Relaxed surfaces of TiTe2 (P-3m1)

Miller indices refer to the conventional cell with roughly a = 3.8 Å, c = 6.6 Å. A slab's termination, or an adsorbate's site, needn't be the most stable one. Unless it was free, the lattice is the bulk crystal's, which may come from another functional.

A (0001) slab with H added as an adsorbate (HTe12Ti6), relaxed in r2SCAN with the first 9 atoms held:
19
Lattice="0 6.5582 0 -5.6795 3.2791 0 0 0 24.7837" pbc="T T F"
Te -1.893 1.093 5.981
Te -3.786 4.372 5.981
Te 0 4.372 5.981
Ti 0 0 7.694
Ti -1.893 3.279 7.694
Ti -3.786 6.558 7.694
Te -3.786 2.186 9.395
Te 0 2.186 9.395
Te -1.893 5.465 9.395
Te -1.879 1.085 12.906
Te -3.803 4.366 12.871
Te -0.003 4.389 12.871
Ti -5.666 3.271 14.601
Ti -1.888 3.303 14.551
Ti -3.805 6.542 14.551
H -0.727 0.419 16.243
Te -3.773 2.178 16.304
Te -1.996 5.396 16.346
Te -5.671 5.588 16.346

A (0001) slab with H added as an adsorbate (HTe12Ti6), relaxed in r2SCAN with the first 9 atoms held:
19
Lattice="0 6.5582 0 -5.6795 3.2791 0 0 0 24.7837" pbc="T T F"
Te -1.893 1.093 5.981
Te -3.786 4.372 5.981
Te 0 4.372 5.981
Ti 0 0 7.694
Ti -1.893 3.279 7.694
Ti -3.786 6.558 7.694
Te -3.786 2.186 9.395
Te 0 2.186 9.395
Te -1.893 5.465 9.395
Te -1.824 1.133 12.873
Te 0 4.292 12.873
Te -3.855 4.412 12.873
Ti -2.041 3.365 14.554
Ti 0 6.387 14.554
Ti -3.638 6.644 14.554
Te 0 2.186 16.05
Te -3.786 2.186 16.331
Te -1.893 5.465 16.331
H 0 2.186 17.72

A (0001) slab with O2H added as an adsorbate (HO2Te12Ti6), relaxed in r2SCAN with the first 9 atoms held:
21
Lattice="0 6.5582 0 -5.6795 3.2791 0 0 0 24.7837" pbc="T T F"
Te -1.893 1.093 5.981
Te -3.786 4.372 5.981
Te 0 4.372 5.981
Ti 0 0 7.694
Ti -1.893 3.279 7.694
Ti -3.786 6.558 7.694
Te -3.786 2.186 9.395
Te 0 2.186 9.395
Te -1.893 5.465 9.395
Te -3.727 4.417 12.846
Te -0.062 4.417 12.846
Te -1.896 7.584 12.851
Ti -1.892 3.122 14.535
Ti -5.534 3.379 14.534
Ti -3.936 6.657 14.538
Te -1.896 5.464 15.932
Te -3.79 2.21 16.309
Te -0.002 2.201 16.313
O -1.912 5.238 17.982
O -1.954 6.52 18.624
H -2.897 6.597 18.835
